Relaxed crystal structures

MnTaNbO6 (P21212), relaxed in r2SCAN+U:
{"group": "P2_12_12", "cell": {"a": 5.086, "b": 14.456, "c": 5.786}, "sites": [["Mn", "2a", 0, 0, 0.069], ["Mn", "2b", 0, 0.5, 0.5806], ["Ta", "4c", 0.0115, 0.3368, 0.0742], ["Nb", "4c", 0.0118, 0.1612, 0.5677], ["O", "4c", 0.1548, 0.4178, 0.8695], ["O", "4c", 0.1542, 0.0815, 0.3647], ["O", "4c", 0.1587, 0.7436, 0.3774], ["O", "4c", 0.1647, 0.7549, 0.8788], ["O", "4c", 0.1903, 0.4008, 0.351], ["O", "4c", 0.19, 0.0991, 0.8469]]}

MnNb2O6 (P42/mnm), relaxed in r2SCAN+U:
{"group": "P4_2/mnm", "cell": {"a": 4.775, "c": 9.313}, "sites": [["Mn", "2a", 0, 0, 0], ["Nb", "4e", 0, 0, 0.3329], ["O", "4f", 0.3141, 0.3141, 0], ["O", "8j", 0.2935, 0.2935, 0.3193]]}

MnTiSiO5 (C2/c), relaxed in r2SCAN+U:
{"group": "C2/c", "cell": {"a": 6.476, "b": 8.442, "c": 7.046, "beta": 114.06}, "sites": [["Mn", "4e", 0, 0.1711, 0.25], ["Ti", "4b", 0, 0.5, 0], ["Si", "4e", 0, 0.1771, 0.75], ["O", "4e", 0, 0.4162, 0.25], ["O", "8f", 0.1803, 0.0559, 0.914], ["O", "8f", 0.3875, 0.212, 0.3722]]}

MnTiSiO5 (P-1), relaxed in r2SCAN+U:
{"group": "P-1", "cell": {"a": 5.45, "b": 5.362, "c": 7.146, "alpha": 107.12, "beta": 106.77, "gamma": 99.3}, "sites": [["Mn", "2i", 0.8636, 0.229, 0.2536], ["Ti", "1e", 0.5, 0.5, 0], ["Ti", "1h", 0.5, 0.5, 0.5], ["Si", "2i", 0.859, 0.1776, 0.7506], ["O", "2i", 0.5623, 0.4149, 0.2453], ["O", "2i", 0.1724, 0.1889, 0.8556], ["O", "2i", 0.7399, 0.8604, 0.5996], ["O", "2i", 0.1726, 0.6233, 0.3859], ["O", "2i", 0.2705, 0.7387, 0.0689]]}

MnNbBO5 (P-1), relaxed in r2SCAN+U:
{"group": "P-1", "cell": {"a": 5.311, "b": 5.146, "c": 7.271, "alpha": 105.82, "beta": 107.14, "gamma": 100.86}, "sites": [["Mn", "2i", 0.8881, 0.2028, 0.1974], ["Nb", "1e", 0.5, 0.5, 0], ["Nb", "1h", 0.5, 0.5, 0.5], ["B", "2i", 0.8311, 0.1779, 0.7596], ["O", "2i", 0.6064, 0.4172, 0.2549], ["O", "2i", 0.1229, 0.2223, 0.8955], ["O", "2i", 0.7451, 0.8856, 0.6166], ["O", "2i", 0.1896, 0.6164, 0.3442], ["O", "2i", 0.3349, 0.7935, 0.1069]]}

MnTiGeO5 (P-1), relaxed in r2SCAN+U:
{"group": "P-1", "cell": {"a": 5.524, "b": 5.506, "c": 7.25, "alpha": 107.48, "beta": 107.2, "gamma": 98.76}, "sites": [["Mn", "2i", 0.8592, 0.2384, 0.2667], ["Ti", "1e", 0.5, 0.5, 0], ["Ti", "1h", 0.5, 0.5, 0.5], ["Ge", "2i", 0.8692, 0.1824, 0.7555], ["O", "2i", 0.5563, 0.4263, 0.2463], ["O", "2i", 0.199, 0.1748, 0.8507], ["O", "2i", 0.7423, 0.8471, 0.6028], ["O", "2i", 0.1727, 0.6257, 0.402], ["O", "2i", 0.2476, 0.7127, 0.0427]]}

Mn4Ti3Ge5O20 (P-1), relaxed in r2SCAN+U:
{"group": "P-1", "cell": {"a": 7.644, "b": 7.657, "c": 7.135, "alpha": 88.15, "beta": 87.86, "gamma": 66.23}, "sites": [["Mn", "2i", 0.8221, 0.443, 0.9137], ["Mn", "2i", 0.3234, 0.9428, 0.4102], ["Ti", "1h", 0.5, 0.5, 0.5], ["Ti", "2i", 0.2473, 0.2471, 0.7499], ["Ge", "1a", 0, 0, 0], ["Ge", "2i", 0.0348, 0.7233, 0.6533], ["Ge", "2i", 0.5383, 0.2189, 0.145], ["O", "2i", 0.0582, 0.1814, 0.8704], ["O", "2i", 0.5623, 0.6879, 0.3711], ["O", "2i", 0.4184, 0.4385, 0.257], ["O", "2i", 0.9139, 0.9396, 0.7721], ["O", "2i", 0.3563, 0.2473, 0.9912], ["O", "2i", 0.8526, 0.7575, 0.4976], ["O", "2i", 0.428, 0.9737, 0.6983], ["O", "2i", 0.9306, 0.4765, 0.1986], ["O", "2i", 0.2467, 0.7921, 0.9603], ["O", "2i", 0.7544, 0.2877, 0.4594]]}

Mn6Ti5Ge7O30 (P-1), relaxed in r2SCAN+U:
{"group": "P-1", "cell": {"a": 8.365, "b": 7.48, "c": 10.281, "alpha": 79.01, "beta": 113.8, "gamma": 89.9}, "sites": [["Mn", "2i", 0.3835, 0.1187, 0.1461], ["Mn", "2i", 0.7163, 0.4497, 0.8137], ["Mn", "2i", 0.0507, 0.7896, 0.4799], ["Ti", "1e", 0.5, 0.5, 0], ["Ti", "2i", 0.3306, 0.3336, 0.6654], ["Ti", "2i", 0.1666, 0.1684, 0.3296], ["Ge", "1a", 0, 0, 0], ["Ge", "2i", 0.5861, 0.2667, 0.4861], ["Ge", "2i", 0.9204, 0.6089, 0.1507], ["Ge", "2i", 0.2509, 0.9356, 0.8223], ["O", "2i", 0.1427, 0.0766, 0.165], ["O", "2i", 0.4816, 0.4114, 0.8351], ["O", "2i", 0.8182, 0.7421, 0.5057], ["O", "2i", 0.0661, 0.7519, 0.1052], ["O", "2i", 0.3981, 0.0757, 0.7784], ["O", "2i", 0.7338, 0.4067, 0.4429], ["O", "2i", 0.0558, 0.4066, 0.2038], ["O", "2i", 0.3819, 0.7312, 0.874], ["O", "2i", 0.7159, 0.061, 0.5393], ["O", "2i", 0.9415, 0.069, 0.334], ["O", "2i", 0.2746, 0.3987, 0.0026], ["O", "2i", 0.6071, 0.7359, 0.6706], ["O", "2i", 0.7921, -0.0001, 0.0388], ["O", "2i", 0.1197, 0.3325, 0.708], ["O", "2i", 0.4562, 0.6694, 0.3754]]}

MnTi2O5 (Cmcm), relaxed in r2SCAN+U:
{"group": "Cmcm", "cell": {"a": 3.725, "b": 9.916, "c": 10.263}, "sites": [["Mn", "4c", 0, 0.1916, 0.25], ["Ti", "8f", 0, 0.1319, 0.5664], ["O", "4c", 0, 0.7959, 0.25], ["O", "8f", 0, 0.0456, 0.1094], ["O", "8f", 0, 0.3139, 0.0575]]}

Mn6Ti5Ge7O30 (P-1), relaxed in r2SCAN+U:
{"group": "P-1", "cell": {"a": 5.578, "b": 15.814, "c": 7.04, "alpha": 79.3, "beta": 105.23, "gamma": 70.82}, "sites": [["Mn", "2i", 0.2781, 0.1158, 0.2359], ["Mn", "2i", 0.2902, 0.4503, 0.2749], ["Mn", "2i", 0.2812, 0.7818, 0.2245], ["Ge", "2i", 0.6759, 0.2309, 0.2636], ["Ge", "2i", 0.6757, 0.5621, 0.2551], ["Ge", "2i", 0.6707, 0.8995, 0.2532], ["Ge", "1a", 0, 0, 0], ["Ti", "2i", 0.0028, 0.3383, 0.0125], ["Ti", "1b", 0, 0, 0.5], ["Ti", "2i", 0.0009, 0.3307, 0.5153], ["O", "2i", 1.0508, 0.0326, 0.2404], ["O", "2i", 1.0538, 0.3701, 0.2544], ["O", "2i", 1.0536, 0.7007, 0.2397], ["O", "2i", 0.3624, 0.2331, 0.1236], ["O", "2i", 0.3643, 0.5628, 0.1176], ["O", "2i", 0.3543, 0.9015, 0.1128], ["O", "2i", 0.645, -0.0056, 0.353], ["O", "2i", 0.6483, 0.3277, 0.3581], ["O", "2i", 0.645, 0.6599, 0.3471], ["O", "2i", 0.1394, 0.096, 0.9137], ["O", "2i", 0.1355, 0.4326, 0.9081], ["O", "2i", 0.1394, 0.7627, 0.904], ["O", "2i", 0.807, 0.1315, 0.4763], ["O", "2i", 0.7938, 0.4678, 0.4805], ["O", "2i", 0.7951, 0.7989, 0.4636]]}
